Relaxed structures from a DFT study of F on C's site at the Si core of the basal 30° Shockley partial in SiC (P63mc)

They can include metastable forms and reference structures, such as a clean host or a free molecule. Learned potentials proposed many of the starting structures, and made any amorphous part.

The defect in the perfect supercell (C447FSi448, charge +2, net moment 1 μB), relaxed in r2SCAN:
896
Lattice="18.6574 -20.1532 -1.5388 18.6574 20.1532 1.5388 0 0 12.3107" pbc="T T T"
Si 17.738 -17.607 0
C 17.763 -15.732 0
Si 15.981 -15.104 0
Si 21.323 -15.111 0
C 15.99 -13.224 0
C 21.322 -13.23 0
Si 14.211 -12.591 0
Si 19.546 -12.591 0
Si 24.879 -12.594 0
C 14.215 -10.7 0
C 19.546 -10.701 0
C 24.877 -10.703 0
Si 10.662 -10.078 0
Si 15.992 -10.074 0
Si 21.323 -10.075 0
Si 26.654 -10.077 0
C 10.663 -8.19 0
C 15.993 -8.188 0
C 21.323 -8.19 0
C 26.653 -8.19 0
Si 7.115 -7.565 -0.001
Si 12.441 -7.558 0
Si 17.77 -7.556 0
Si 23.1 -7.557 0
Si 28.429 -7.559 0
C 7.116 -5.668 -0.001
C 12.441 -5.664 0
C 17.77 -5.663 0
C 23.1 -5.664 0
C 28.43 -5.664 0
Si 5.346 -5.054 -0.003
Si 10.668 -5.042 0
Si 15.994 -5.039 0
Si 21.323 -5.039 0
Si 26.651 -5.04 0
Si 31.978 -5.043 0
C 5.347 -3.16 -0.002
C 10.666 -3.152 0
C 15.994 -3.151 0
C 21.323 -3.151 0
C 26.652 -3.152 0
C 31.982 -3.15 0
Si 3.584 -2.546 -0.013
Si 8.895 -2.523 -0.001
Si 14.219 -2.52 0
Si 19.546 -2.52 0
Si 24.873 -2.52 0
Si 30.199 -2.521 0
C 3.584 -0.644 -0.021
C 8.891 -0.627 -0.001
C 14.217 -0.625 0
C 19.546 -0.625 0
C 24.874 -0.626 0
C 30.199 -0.625 0
C 35.499 -0.622 -0.01
Si 10.671 -0.001 -0.001
Si 15.995 -0.001 0
Si 21.322 -0.002 0
Si 26.647 -0.001 0
C 18.64 -18.238 1.547
C 15.1 -15.735 1.54
C 20.431 -15.746 1.537
Si 18.654 -15.105 1.54
C 13.325 -13.225 1.539
C 18.657 -13.226 1.539
C 23.988 -13.229 1.538
Si 16.878 -12.59 1.539
Si 22.213 -12.593 1.539
C 11.55 -10.701 1.539
C 16.881 -10.7 1.539
C 22.211 -10.703 1.539
Si 13.326 -10.075 1.539
Si 18.658 -10.074 1.539
Si 23.989 -10.076 1.539
C 7.999 -8.192 1.539
C 13.328 -8.188 1.539
C 18.658 -8.189 1.539
C 23.988 -8.19 1.539
C 29.319 -8.189 1.539
Si 9.778 -7.561 1.539
Si 15.105 -7.556 1.539
Si 20.435 -7.557 1.539
Si 25.765 -7.558 1.539
C 9.778 -5.665 1.539
C 15.106 -5.663 1.539
C 20.435 -5.664 1.539
C 25.765 -5.664 1.539
C 31.095 -5.663 1.539
Si 8.006 -5.046 1.539
Si 13.331 -5.04 1.539
Si 18.659 -5.039 1.539
Si 23.987 -5.04 1.539
Si 29.314 -5.041 1.539
C 8.005 -3.155 1.539
C 13.33 -3.151 1.539
C 18.658 -3.151 1.539
C 23.987 -3.152 1.539
C 29.317 -3.151 1.539
Si 6.237 -2.529 1.539
Si 11.557 -2.521 1.539
Si 16.882 -2.519 1.539
Si 22.21 -2.52 1.539
Si 27.536 -2.52 1.539
Si 32.859 -2.52 1.539
C 6.231 -0.63 1.539
C 11.553 -0.626 1.539
C 16.881 -0.625 1.539
C 22.21 -0.626 1.539
C 27.537 -0.626 1.539
C 32.858 -0.624 1.539
F 0.422 -0.333 1.54
Si 2.928 0.044 1.539
Si 8.016 -0.001 1.539
Si 13.332 -0.001 1.539
Si 18.658 -0.002 1.539
Si 23.985 -0.002 1.539
Si 29.308 0 1.539
Si 34.608 0.016 1.539
C 2.655 1.873 1.539
C 8 1.886 1.539
C 13.328 1.887 1.539
C 18.657 1.887 1.539
C 23.986 1.887 1.539
C 29.314 1.888 1.539
C 34.637 1.894 1.539
Si 4.468 2.53 1.539
Si 9.782 2.52 1.539
Si 15.106 2.518 1.539
Si 20.434 2.517 1.539
Si 25.761 2.518 1.539
Si 31.084 2.523 1.539
C 4.441 4.412 1.539
C 9.774 4.413 1.539
C 15.104 4.413 1.539
C 20.434 4.413 1.539
C 25.764 4.413 1.539
C 31.093 4.415 1.539
Si 8.001 5.04 1.539
Si 13.329 5.037 1.539
Si 18.657 5.035 1.539
Si 23.986 5.035 1.539
Si 29.312 5.039 1.539
C 7.997 6.926 1.539
C 13.327 6.926 1.539
C 18.657 6.925 1.539
C 23.988 6.924 1.539
C 29.317 6.926 1.539
Si 11.551 7.557 1.539
Si 16.88 7.553 1.539
Si 22.211 7.552 1.539
Si 27.54 7.556 1.539
C 22.212 9.449 1.538
C 11.55 9.452 1.539
C 16.88 9.451 1.539
C 27.543 9.45 1.539
Si 13.326 10.073 1.539
Si 18.657 10.067 1.538
Si 23.991 10.067 1.538
C 13.327 11.965 1.539
C 18.658 11.962 1.538
C 23.993 11.958 1.536
Si 15.101 12.591 1.539
Si 20.438 12.577 1.536
C 15.104 14.491 1.539
C 20.439 14.481 1.538
Si 18.656 15.074 1.533
C 18.658 17.001 1.535
Si 16.866 17.626 1.538
Si 20.436 -17.629 1.552
Si 17.745 -17.6 3.103
C 17.763 -15.726 3.081
Si 15.981 -15.102 3.08
Si 21.325 -15.111 3.079
C 15.989 -13.222 3.078
C 21.322 -13.229 3.077
Si 14.21 -12.59 3.078
Si 19.546 -12.59 3.078
Si 24.879 -12.594 3.078
C 14.215 -10.699 3.078
C 19.546 -10.701 3.078
C 24.877 -10.703 3.078
Si 10.662 -10.078 3.078
Si 15.991 -10.074 3.078
Si 21.323 -10.075 3.078
Si 26.654 -10.077 3.078
C 10.663 -8.19 3.078
C 15.993 -8.188 3.078
C 21.323 -8.19 3.078
C 26.653 -8.19 3.078
Si 7.115 -7.565 3.079
Si 12.441 -7.558 3.078
Si 17.77 -7.556 3.078
Si 23.1 -7.557 3.078
Si 28.429 -7.559 3.078
C 7.116 -5.668 3.079
C 12.441 -5.664 3.078
C 17.77 -5.663 3.078
C 23.1 -5.664 3.078
C 28.43 -5.664 3.078
Si 5.346 -5.054 3.081
Si 10.668 -5.042 3.078
Si 15.994 -5.039 3.078
Si 21.323 -5.039 3.078
Si 26.651 -5.04 3.078
Si 31.978 -5.043 3.078
C 5.347 -3.16 3.079
C 10.666 -3.152 3.078
C 15.994 -3.151 3.078
C 21.323 -3.151 3.078
C 26.652 -3.152 3.078
C 31.982 -3.15 3.078
Si 3.584 -2.546 3.091
Si 8.895 -2.523 3.079
Si 14.219 -2.52 3.078
Si 19.546 -2.52 3.078
Si 24.873 -2.52 3.078
Si 30.199 -2.521 3.078
C 3.584 -0.644 3.099
C 8.891 -0.627 3.079
C 14.217 -0.625 3.078
C 19.546 -0.625 3.078
C 24.874 -0.626 3.078
C 30.199 -0.625 3.078
C 35.499 -0.622 3.088
Si 5.381 0.001 3.089
Si 10.671 -0.001 3.078
Si 15.995 -0.001 3.078
Si 21.322 -0.002 3.078
Si 26.647 -0.001 3.078
Si 31.964 0.003 3.08
C 5.335 1.884 3.079
C 10.664 1.887 3.078
C 15.993 1.887 3.078
C 21.322 1.887 3.078
C 26.65 1.887 3.078
C 31.977 1.889 3.079
Si 7.122 2.523 3.079
Si 12.443 2.519 3.078
Si 17.77 2.518 3.078
Si 23.097 2.517 3.078
Si 28.423 2.52 3.078
Si 33.742 2.53 3.083
C 7.109 4.413 3.078
C 12.439 4.413 3.078
C 17.769 4.413 3.078
C 23.099 4.412 3.078
C 28.428 4.413 3.078
Si 5.336 5.042 3.08
Si 10.665 5.038 3.078
Si 15.993 5.036 3.078
Si 21.322 5.034 3.078
Si 26.649 5.036 3.078
Si 31.975 5.043 3.078
C 10.662 6.926 3.078
C 15.992 6.926 3.078
C 21.323 6.925 3.078
C 26.653 6.925 3.078
Si 8.887 7.558 3.078
Si 14.215 7.555 3.078
Si 19.546 7.552 3.078
Si 24.876 7.553 3.078
Si 30.203 7.559 3.078
C 24.878 9.449 3.078
C 8.885 9.451 3.078
C 14.215 9.451 3.078
C 19.547 9.45 3.078
Si 10.661 10.075 3.078
Si 15.991 10.07 3.078
Si 21.325 10.066 3.078
Si 26.655 10.071 3.078
C 15.991 11.963 3.078
C 21.327 11.96 3.078
Si 12.436 12.593 3.078
Si 17.766 12.581 3.078
Si 23.111 12.575 3.078
C 17.768 14.486 3.078
C 23.121 14.471 3.078
Si 15.986 15.107 3.078
Si 21.35 15.054 3.078
C 15.991 17.009 3.078
C 21.377 16.962 3.078
Si 19.596 17.354 3.078
Si 37.159 0.104 3.251
C 18.654 -18.262 4.617
Si 20.434 -17.626 4.621
C 15.099 -15.735 4.618
C 20.432 -15.739 4.616
Si 18.657 -15.103 4.621
C 13.325 -13.225 4.617
C 18.657 -13.223 4.617
C 23.988 -13.228 4.616
Si 16.878 -12.589 4.617
Si 22.213 -12.593 4.617
C 11.55 -10.701 4.617
C 16.881 -10.699 4.617
C 22.211 -10.702 4.616
Si 13.326 -10.075 4.617
Si 18.657 -10.073 4.617
Si 23.989 -10.077 4.617
C 7.999 -8.191 4.618
C 13.328 -8.189 4.617
C 18.658 -8.188 4.617
C 23.988 -8.19 4.617
C 29.319 -8.189 4.617
Si 9.777 -7.56 4.617
Si 15.105 -7.556 4.617
Si 20.435 -7.557 4.617
Si 25.765 -7.558 4.617
C 9.778 -5.665 4.617
C 15.106 -5.663 4.617
C 20.435 -5.664 4.617
C 25.765 -5.664 4.617
C 31.095 -5.663 4.617
Si 8.005 -5.045 4.618
Si 13.331 -5.039 4.617
Si 18.659 -5.039 4.617
Si 23.987 -5.04 4.617
Si 29.315 -5.041 4.617
C 8.004 -3.154 4.618
C 13.33 -3.151 4.617
C 18.658 -3.151 4.617
C 23.987 -3.152 4.617
C 29.317 -3.151 4.617
Si 6.235 -2.528 4.622
Si 11.556 -2.521 4.617
Si 16.883 -2.519 4.617
Si 22.21 -2.52 4.616
Si 27.537 -2.521 4.617
Si 32.862 -2.523 4.618
C 0.885 -0.623 4.583
C 6.233 -0.63 4.626
C 11.553 -0.626 4.617
C 16.881 -0.625 4.617
C 22.21 -0.626 4.617
C 27.537 -0.626 4.617
C 32.853 -0.626 4.621
Si 2.675 0.011 4.621
Si 8.014 -0.001 4.621
Si 13.332 -0.001 4.617
Si 18.658 -0.002 4.617
Si 23.985 -0.002 4.617
Si 29.308 0 4.618
Si 34.605 0.008 4.643
C 2.665 1.886 4.617
C 7.999 1.886 4.618
C 13.328 1.887 4.617
C 18.657 1.887 4.617
C 23.986 1.887 4.616
C 29.314 1.888 4.617
C 34.639 1.893 4.621
Si 4.451 2.524 4.62
Si 9.781 2.52 4.617
Si 15.106 2.518 4.617
Si 20.434 2.517 4.617
Si 25.76 2.518 4.617
Si 31.084 2.523 4.618
C 4.442 4.412 4.616
C 9.774 4.413 4.617
C 15.104 4.413 4.617
C 20.434 4.413 4.617
C 25.763 4.413 4.617
C 31.092 4.415 4.617
Si 8.001 5.04 4.618
Si 13.329 5.037 4.617
Si 18.657 5.035 4.617
Si 23.986 5.035 4.617
Si 29.312 5.039 4.617
C 7.996 6.925 4.617
C 13.327 6.926 4.617
C 18.657 6.925 4.617
C 23.988 6.925 4.617
C 29.317 6.926 4.617
Si 11.551 7.557 4.617
Si 16.88 7.553 4.617
Si 22.211 7.552 4.617
Si 27.54 7.556 4.617
C 22.212 9.449 4.617
C 11.55 9.452 4.617
C 16.88 9.451 4.617
C 27.543 9.45 4.617
Si 13.326 10.073 4.617
Si 18.657 10.067 4.617
Si 23.991 10.067 4.618
C 13.327 11.965 4.617
C 18.658 11.962 4.617
C 23.993 11.958 4.619
Si 15.101 12.591 4.617
Si 20.438 12.578 4.619
C 15.104 14.491 4.617
C 20.439 14.481 4.618
Si 18.656 15.074 4.622
C 18.658 17.001 4.62
Si 16.866 17.626 4.618
Si 17.759 -17.623 6.156
C 17.766 -15.736 6.155
Si 15.986 -15.106 6.156
Si 21.325 -15.11 6.155
C 15.991 -13.224 6.156
C 21.322 -13.227 6.155
Si 14.212 -12.591 6.156
Si 19.547 -12.589 6.155
Si 24.879 -12.594 6.155
C 14.215 -10.7 6.156
C 19.546 -10.7 6.155
C 24.876 -10.702 6.155
Si 10.662 -10.078 6.156
Si 15.992 -10.074 6.155
Si 21.324 -10.075 6.155
Si 26.654 -10.077 6.155
C 10.663 -8.19 6.156
C 15.993 -8.188 6.155
C 21.324 -8.189 6.155
C 26.653 -8.19 6.155
Si 7.112 -7.562 6.156
Si 12.441 -7.558 6.156
Si 17.77 -7.556 6.155
Si 23.1 -7.557 6.155
Si 28.429 -7.559 6.156
C 7.111 -5.665 6.155
C 12.441 -5.663 6.156
C 17.77 -5.663 6.155
C 23.1 -5.664 6.155
C 28.43 -5.664 6.156
Si 5.338 -5.046 6.157
Si 10.667 -5.041 6.156
Si 15.994 -5.039 6.155
Si 21.323 -5.039 6.155
Si 26.651 -5.04 6.155
Si 31.979 -5.043 6.156
C 5.334 -3.152 6.155
C 10.666 -3.152 6.156
C 15.994 -3.151 6.155
C 21.323 -3.151 6.155
C 26.652 -3.152 6.156
C 31.983 -3.151 6.156
Si 3.563 -2.524 6.159
Si 8.894 -2.522 6.157
Si 14.219 -2.52 6.155
Si 19.546 -2.52 6.155
Si 24.873 -2.52 6.155
Si 30.2 -2.521 6.156
C 3.55 -0.626 6.152
C 8.89 -0.627 6.158
C 14.217 -0.625 6.155
C 19.546 -0.625 6.155
C 24.873 -0.626 6.155
C 30.199 -0.625 6.157
C 35.532 -0.623 6.156
Si 5.338 0 6.158
Si 10.67 -0.001 6.157
Si 15.995 -0.001 6.155
Si 21.322 -0.002 6.155
Si 26.647 -0.001 6.155
Si 31.965 0.002 6.161
Si 37.299 0.01 6.17
C 5.331 1.886 6.155
C 10.664 1.887 6.156
C 15.993 1.887 6.155
C 21.322 1.887 6.155
C 26.65 1.887 6.155
C 31.976 1.889 6.157
Si 7.115 2.521 6.156
Si 12.443 2.519 6.156
Si 17.77 2.518 6.155
Si 23.097 2.517 6.155
Si 28.422 2.52 6.156
Si 33.744 2.529 6.161
C 7.108 4.412 6.155
C 12.439 4.413 6.156
C 17.769 4.413 6.155
C 23.099 4.412 6.155
C 28.428 4.414 6.155
Si 5.335 5.041 6.156
Si 10.665 5.038 6.156
Si 15.993 5.036 6.155
Si 21.322 5.034 6.155
Si 26.649 5.037 6.156
Si 31.976 5.043 6.156
C 10.662 6.926 6.156
C 15.992 6.926 6.156
C 21.323 6.925 6.156
C 26.653 6.925 6.156
Si 8.886 7.558 6.156
Si 14.216 7.555 6.156
Si 19.546 7.553 6.156
Si 24.876 7.553 6.156
Si 30.204 7.559 6.156
C 24.878 9.449 6.157
C 8.885 9.451 6.155
C 14.215 9.452 6.155
C 19.547 9.451 6.156
Si 10.661 10.075 6.156
Si 15.991 10.071 6.156
Si 21.325 10.067 6.156
Si 26.655 10.072 6.156
C 15.992 11.964 6.155
C 21.325 11.961 6.157
Si 12.436 12.593 6.156
Si 17.767 12.584 6.158
Si 23.104 12.587 6.156
C 17.768 14.488 6.16
C 23.103 14.487 6.155
Si 15.986 15.107 6.157
Si 21.33 15.102 6.159
C 15.993 17.003 6.155
C 21.326 17.003 6.154
Si 19.553 17.624 6.157
C 18.654 -18.262 7.694
Si 20.434 -17.626 7.69
C 15.099 -15.735 7.693
C 20.432 -15.739 7.695
Si 18.657 -15.103 7.69
C 13.325 -13.225 7.694
C 18.657 -13.223 7.694
C 23.988 -13.228 7.694
Si 16.878 -12.589 7.694
Si 22.213 -12.593 7.694
C 11.55 -10.701 7.694
C 16.881 -10.699 7.694
C 22.211 -10.702 7.695
Si 13.326 -10.075 7.694
Si 18.657 -10.073 7.694
Si 23.989 -10.077 7.694
C 7.998 -8.19 7.694
C 13.328 -8.188 7.694
C 18.658 -8.188 7.694
C 23.988 -8.19 7.694
C 29.319 -8.189 7.694
Si 9.776 -7.56 7.694
Si 15.105 -7.556 7.694
Si 20.435 -7.557 7.694
Si 25.765 -7.558 7.694
C 9.776 -5.664 7.694
C 15.106 -5.663 7.694
C 20.435 -5.664 7.694
C 25.765 -5.664 7.694
C 31.095 -5.664 7.694
Si 8.002 -5.043 7.694
Si 13.331 -5.039 7.694
Si 18.659 -5.039 7.694
Si 23.987 -5.04 7.694
Si 29.315 -5.041 7.694
C 7.999 -3.152 7.694
C 13.33 -3.151 7.694
C 18.658 -3.151 7.694
C 23.987 -3.152 7.694
C 29.317 -3.152 7.694
Si 6.228 -2.523 7.694
Si 11.557 -2.52 7.694
Si 16.883 -2.519 7.694
Si 22.21 -2.52 7.694
Si 27.537 -2.521 7.694
Si 32.866 -2.521 7.694
C 0.89 -0.626 7.694
C 6.219 -0.627 7.694
C 11.554 -0.626 7.694
C 16.881 -0.625 7.694
C 22.21 -0.626 7.694
C 27.536 -0.626 7.694
C 32.867 -0.624 7.694
Si 2.671 0.004 7.694
Si 8.004 -0.001 7.694
Si 13.333 -0.001 7.694
Si 18.658 -0.002 7.694
Si 23.985 -0.002 7.694
Si 29.306 0 7.694
Si 34.634 0.005 7.694
C 2.665 1.888 7.694
C 7.997 1.886 7.694
C 13.329 1.887 7.694
C 18.657 1.887 7.694
C 23.986 1.887 7.694
C 29.312 1.888 7.694
C 34.644 1.891 7.694
Si 4.447 2.523 7.694
Si 9.779 2.519 7.694
Si 15.106 2.518 7.694
Si 20.434 2.517 7.694
Si 25.76 2.518 7.694
Si 31.083 2.523 7.694
C 4.442 4.413 7.694
C 9.773 4.413 7.694
C 15.104 4.413 7.694
C 20.434 4.413 7.694
C 25.763 4.413 7.694
C 31.091 4.415 7.694
Si 8 5.039 7.694
Si 13.329 5.037 7.694
Si 18.657 5.035 7.694
Si 23.986 5.035 7.694
Si 29.312 5.039 7.694
C 7.996 6.925 7.694
C 13.327 6.926 7.694
C 18.657 6.926 7.694
C 23.988 6.924 7.694
C 29.317 6.926 7.694
Si 11.551 7.557 7.694
Si 16.881 7.554 7.694
Si 22.211 7.553 7.694
Si 27.54 7.556 7.694
C 22.212 9.45 7.695
C 11.55 9.452 7.694
C 16.881 9.452 7.694
C 27.543 9.451 7.695
Si 13.326 10.073 7.694
Si 18.658 10.07 7.695
Si 23.99 10.07 7.695
C 13.327 11.964 7.694
C 18.659 11.964 7.695
C 23.99 11.962 7.695
Si 15.101 12.591 7.695
Si 20.436 12.588 7.695
C 15.104 14.491 7.695
C 20.436 14.49 7.694
Si 18.66 15.108 7.696
C 18.66 17.007 7.691
Si 16.876 17.631 7.696
Si 17.745 -17.6 9.208
C 17.763 -15.726 9.23
Si 15.981 -15.103 9.231
Si 21.325 -15.111 9.232
C 15.99 -13.222 9.233
C 21.322 -13.229 9.234
Si 14.211 -12.59 9.233
Si 19.546 -12.59 9.233
Si 24.879 -12.594 9.233
C 14.215 -10.699 9.233
C 19.546 -10.701 9.233
C 24.877 -10.703 9.233
Si 10.662 -10.078 9.233
Si 15.992 -10.074 9.233
Si 21.323 -10.075 9.233
Si 26.654 -10.077 9.233
C 10.663 -8.19 9.233
C 15.993 -8.188 9.233
C 21.323 -8.19 9.233
C 26.653 -8.19 9.233
Si 7.112 -7.562 9.233
Si 12.441 -7.558 9.233
Si 17.77 -7.556 9.233
Si 23.1 -7.557 9.233
Si 28.429 -7.559 9.233
C 7.111 -5.665 9.233
C 12.441 -5.663 9.233
C 17.77 -5.663 9.233
C 23.1 -5.664 9.233
C 28.43 -5.664 9.233
Si 5.338 -5.046 9.232
Si 10.667 -5.041 9.233
Si 15.994 -5.039 9.233
Si 21.323 -5.039 9.233
Si 26.651 -5.04 9.233
Si 31.979 -5.043 9.233
C 5.334 -3.152 9.233
C 10.666 -3.152 9.232
C 15.994 -3.151 9.233
C 21.323 -3.151 9.233
C 26.652 -3.152 9.233
C 31.983 -3.151 9.233
Si 3.563 -2.524 9.229
Si 8.894 -2.522 9.231
Si 14.219 -2.52 9.233
Si 19.546 -2.52 9.233
Si 24.873 -2.52 9.233
Si 30.2 -2.521 9.233
C 3.55 -0.626 9.236
C 8.89 -0.627 9.23
C 14.217 -0.625 9.233
C 19.546 -0.625 9.233
C 24.873 -0.626 9.233
C 30.199 -0.625 9.232
C 35.532 -0.623 9.233
Si 5.338 0 9.231
Si 10.67 -0.001 9.232
Si 15.995 -0.001 9.233
Si 21.322 -0.002 9.233
Si 26.647 -0.001 9.233
Si 31.965 0.002 9.228
Si 37.3 0.01 9.219
C 5.331 1.886 9.233
C 10.664 1.887 9.233
C 15.993 1.887 9.233
C 21.322 1.887 9.233
C 26.65 1.887 9.233
C 31.976 1.889 9.232
Si 7.115 2.521 9.232
Si 12.443 2.519 9.233
Si 17.77 2.518 9.233
Si 23.097 2.517 9.233
Si 28.422 2.52 9.233
Si 33.744 2.529 9.228
C 7.108 4.412 9.233
C 12.439 4.413 9.233
C 17.769 4.413 9.233
C 23.099 4.412 9.233
C 28.427 4.414 9.233
Si 5.335 5.041 9.232
Si 10.664 5.038 9.233
Si 15.993 5.036 9.233
Si 21.322 5.035 9.233
Si 26.649 5.037 9.233
Si 31.976 5.043 9.233
C 10.662 6.926 9.233
C 15.992 6.926 9.233
C 21.322 6.925 9.233
C 26.652 6.925 9.233
Si 8.886 7.558 9.233
Si 14.216 7.556 9.233
Si 19.546 7.553 9.233
Si 24.876 7.554 9.233
Si 30.204 7.559 9.233
C 8.885 9.451 9.233
C 14.216 9.452 9.233
C 19.547 9.451 9.233
C 24.878 9.45 9.233
Si 10.661 10.075 9.233
Si 15.992 10.072 9.233
Si 21.324 10.07 9.233
Si 26.655 10.073 9.233
C 15.993 11.965 9.233
C 21.324 11.963 9.233
Si 12.436 12.593 9.233
Si 17.769 12.591 9.233
Si 23.103 12.589 9.233
C 17.77 14.493 9.233
C 23.102 14.488 9.233
Si 15.99 15.11 9.233
Si 21.329 15.107 9.233
C 15.992 17.004 9.233
C 21.325 17.002 9.233
Si 19.55 17.627 9.233
Si 34.605 0.008 10.746
C 18.64 -18.239 10.764
Si 20.436 -17.628 10.759
C 15.099 -15.735 10.771
C 20.431 -15.746 10.774
Si 18.654 -15.105 10.771
C 13.325 -13.225 10.772
C 18.657 -13.226 10.772
C 23.988 -13.229 10.772
Si 16.878 -12.59 10.772
Si 22.213 -12.593 10.772
C 11.55 -10.701 10.772
C 16.881 -10.7 10.772
C 22.211 -10.703 10.772
Si 13.326 -10.075 10.772
Si 18.658 -10.074 10.772
Si 23.989 -10.076 10.772
C 7.999 -8.191 10.771
C 13.328 -8.188 10.772
C 18.658 -8.189 10.772
C 23.988 -8.19 10.772
C 29.319 -8.189 10.772
Si 9.777 -7.56 10.771
Si 15.105 -7.556 10.772
Si 20.435 -7.557 10.772
Si 25.765 -7.558 10.772
C 9.778 -5.665 10.771
C 15.106 -5.663 10.772
C 20.435 -5.664 10.772
C 25.765 -5.664 10.772
C 31.095 -5.663 10.772
Si 8.005 -5.045 10.77
Si 13.331 -5.04 10.772
Si 18.659 -5.039 10.772
Si 23.987 -5.04 10.772
Si 29.315 -5.041 10.772
C 8.004 -3.154 10.771
C 13.33 -3.151 10.772
C 18.658 -3.151 10.772
C 23.987 -3.152 10.772
C 29.317 -3.151 10.772
Si 6.235 -2.528 10.767
Si 11.556 -2.521 10.771
Si 16.883 -2.519 10.772
Si 22.21 -2.52 10.772
Si 27.537 -2.521 10.772
Si 32.862 -2.523 10.771
C 0.886 -0.623 10.805
C 6.233 -0.63 10.763
C 11.553 -0.626 10.771
C 16.881 -0.625 10.772
C 22.21 -0.626 10.772
C 27.537 -0.626 10.772
C 32.853 -0.626 10.768
Si 2.676 0.011 10.768
Si 8.014 -0.001 10.768
Si 13.332 -0.001 10.772
Si 18.658 -0.002 10.772
Si 23.985 -0.002 10.772
Si 29.308 0 10.771
C 2.665 1.887 10.772
C 7.999 1.886 10.771
C 13.328 1.887 10.772
C 18.657 1.887 10.772
C 23.986 1.887 10.772
C 29.314 1.888 10.772
C 34.639 1.893 10.768
Si 4.451 2.524 10.768
Si 9.781 2.52 10.771
Si 15.106 2.518 10.772
Si 20.434 2.517 10.772
Si 25.76 2.518 10.772
Si 31.084 2.523 10.77
C 4.442 4.412 10.772
C 9.774 4.413 10.772
C 15.104 4.414 10.772
C 20.434 4.413 10.772
C 25.763 4.413 10.772
C 31.092 4.415 10.772
Si 8.001 5.04 10.771
Si 13.329 5.037 10.772
Si 18.657 5.035 10.772
Si 23.986 5.035 10.772
Si 29.312 5.039 10.772
C 7.996 6.925 10.772
C 13.327 6.926 10.772
C 18.657 6.925 10.772
C 23.988 6.925 10.772
C 29.317 6.926 10.772
Si 11.551 7.557 10.772
Si 16.881 7.554 10.772
Si 22.211 7.553 10.772
Si 27.54 7.556 10.772
C 22.212 9.45 10.771
C 11.55 9.452 10.772
C 16.881 9.452 10.772
C 27.543 9.451 10.772
Si 13.326 10.073 10.772
Si 18.658 10.07 10.771
Si 23.99 10.07 10.771
C 13.327 11.964 10.772
C 18.659 11.964 10.771
C 23.99 11.962 10.771
Si 15.101 12.591 10.771
Si 20.436 12.588 10.771
C 15.104 14.491 10.772
C 20.436 14.49 10.772
Si 18.66 15.108 10.77
C 18.66 17.007 10.775
Si 16.876 17.631 10.77
Si 37.16 0.103 12.138
Si 5.381 0.001 12.299
Si 31.964 0.003 12.309
C 5.335 1.884 12.309
C 10.664 1.887 12.31
C 15.993 1.887 12.311
C 21.322 1.887 12.311
C 26.65 1.887 12.311
C 31.977 1.889 12.31
Si 7.122 2.523 12.309
Si 12.443 2.519 12.311
Si 17.77 2.518 12.311
Si 23.097 2.517 12.311
Si 28.423 2.52 12.311
Si 33.742 2.53 12.306
C 7.109 4.413 12.311
C 12.439 4.413 12.311
C 17.769 4.413 12.311
C 23.099 4.412 12.311
C 28.428 4.413 12.311
Si 5.336 5.042 12.308
Si 10.665 5.038 12.311
Si 15.993 5.036 12.311
Si 21.322 5.034 12.311
Si 26.649 5.036 12.311
Si 31.975 5.043 12.31
C 10.662 6.926 12.311
C 15.992 6.926 12.311
C 21.323 6.925 12.31
C 26.653 6.925 12.311
Si 8.887 7.558 12.311
Si 14.216 7.555 12.311
Si 19.546 7.553 12.31
Si 24.876 7.553 12.31
Si 30.203 7.559 12.311
C 24.878 9.449 12.31
C 8.885 9.451 12.311
C 14.215 9.452 12.311
C 19.547 9.451 12.31
Si 10.662 10.075 12.311
Si 15.991 10.071 12.311
Si 21.325 10.067 12.31
Si 26.655 10.072 12.31
C 15.992 11.964 12.311
C 21.325 11.961 12.309
Si 12.436 12.593 12.311
Si 17.767 12.584 12.308
Si 23.104 12.587 12.31
C 17.768 14.488 12.306
C 23.103 14.487 12.311
Si 15.986 15.107 12.309
Si 21.33 15.101 12.307
C 15.993 17.003 12.311
C 21.326 17.003 12.312
Si 19.553 17.623 12.308
